Relaxed structures: β-Al0.75In0.25GaO3/β-Al1.5Ga0.5O3 on β-Al0.5Ga1.5O3(010)

Each layer is strained to the substrate's lattice, and an alloy is one ordered cell. In a superlattice, the layers' middles were held while the interfaces relaxed.

A superlattice of the two layers (Al31Ga21In4O84), relaxed in r2SCAN:
140
Lattice="5.761 0 0 -2.9107 11.788 0 0 0 20.8081" pbc="T T T"
Ga 4.302 0.996 0.043
O 0.17 1.833 0.031
O 2.656 1.88 0.046
O 0.06 5.956 0.02
Al -0.065 7.85 0.038
O 0.083 9.779 0.039
Al -1.492 10.695 0.035
O 2.831 6.112 0.087
O 2.67 9.903 0.05
Al 1.296 1.763 1.54
O 1.455 3.737 1.526
O 4.349 3.877 1.514
Ga 0.048 4.934 1.541
O 1.259 8.041 1.53
Al 1.469 9.928 1.535
O -1.47 11.687 1.49
O 1.339 11.743 1.546
Ga 2.903 7.18 1.559
O -1.198 7.916 1.55
O 0.162 1.786 3.046
In 2.955 4.027 3.033
O 0.088 5.991 3.045
O 2.639 9.82 3.048
Ga -1.498 10.688 3.033
Ga 4.281 0.986 3.057
O 2.644 1.868 3.051
O 2.851 6.129 3.056
Al -0.057 7.859 3.052
O 0.129 9.754 3.052
Al 1.277 1.765 4.557
O 1.443 3.738 4.557
O 4.341 3.903 4.557
Ga 0.042 4.95 4.557
Ga 2.906 7.165 4.557
O -1.196 7.909 4.557
O 1.262 8.026 4.557
Al 1.467 9.909 4.557
O -1.47 11.704 4.557
O 1.342 11.725 4.557
Ga 4.279 0.971 6.077
O 0.156 1.786 6.077
O 2.647 1.87 6.077
In 2.95 4.027 6.077
O 0.089 5.989 6.077
O 2.855 6.136 6.077
Al -0.059 7.853 6.077
O 0.125 9.745 6.077
O 2.636 9.817 6.077
Ga -1.5 10.68 6.077
Al 1.288 1.779 7.587
O 1.456 3.737 7.609
O 4.337 3.89 7.615
Ga 0.045 4.935 7.589
Ga 2.906 7.17 7.583
O -1.193 7.905 7.592
O 1.259 8.024 7.598
Al 1.465 9.913 7.594
O -1.468 11.715 7.593
O 1.34 11.733 7.597
Ga 4.298 0.984 9.108
O 0.169 1.825 9.116
O 2.656 1.877 9.106
O 0.062 5.941 9.126
O 2.832 6.108 9.065
Al -0.063 7.831 9.11
O 0.127 9.746 9.113
O 2.632 9.857 9.099
Ga -1.491 10.695 9.113
In 2.967 4.023 9.162
Al 1.328 1.785 10.614
Ga 0.017 4.872 10.636
Ga 2.885 7.063 10.617
O -1.233 7.873 10.594
O 1.273 8.015 10.614
Al 1.474 9.938 10.608
O -1.438 11.709 10.647
O 4.257 0.001 10.657
O 1.515 3.759 10.745
O 4.227 3.926 10.813
O 2.815 5.887 12.043
Al 4.316 1.046 12.08
O 0.164 1.8 12.085
O 2.763 1.998 12.087
Al 2.927 3.972 12.14
O 0.066 5.967 12.094
Al -0.072 7.832 12.08
O 0.082 9.767 12.081
O 2.679 9.911 12.072
Al -1.486 10.699 12.084
O 4.261 0.063 13.543
Al 1.366 1.798 13.532
Ga -0.018 4.825 13.532
Ga 2.867 6.972 13.53
O -1.269 7.845 13.535
O 1.284 8.007 13.542
Al 1.48 9.968 13.54
O -1.415 11.701 13.535
O 1.568 3.788 13.55
O 4.117 3.96 13.571
Al 4.328 1.068 14.994
O 0.172 1.839 14.994
O 2.764 2.012 14.994
Al 2.925 3.976 14.994
O 0.045 5.926 14.994
O 2.806 5.862 14.994
Al -0.074 7.812 14.994
O 0.086 9.776 14.994
O 2.678 9.949 14.994
Al -1.477 10.72 14.994
O 4.261 0.074 16.448
Al 1.372 1.815 16.448
O 1.568 3.784 16.448
O 4.116 3.945 16.448
Ga -0.018 4.812 16.448
Ga 2.869 6.976 16.448
O -1.266 7.843 16.448
O 1.282 8.004 16.448
Al 1.479 9.973 16.448
O -1.411 11.714 16.448
Al 4.319 1.061 17.899
O 0.172 1.796 17.897
O 2.758 1.993 17.905
Al 2.919 3.976 17.851
O 2.814 5.892 17.936
O 0.067 5.971 17.876
Al -0.07 7.837 17.894
O 0.085 9.776 17.889
O 2.683 9.918 17.903
Al -1.482 10.711 17.9
O 1.514 3.764 19.224
O 4.232 3.922 19.162
O 4.253 0.009 19.31
Ga 0.016 4.874 19.33
Ga 2.883 7.075 19.35
Al 1.337 1.768 19.357
O -1.236 7.885 19.37
O 1.273 8.034 19.366
Al 1.48 9.954 19.367
O -1.442 11.674 19.375
In 2.963 4.029 20.794
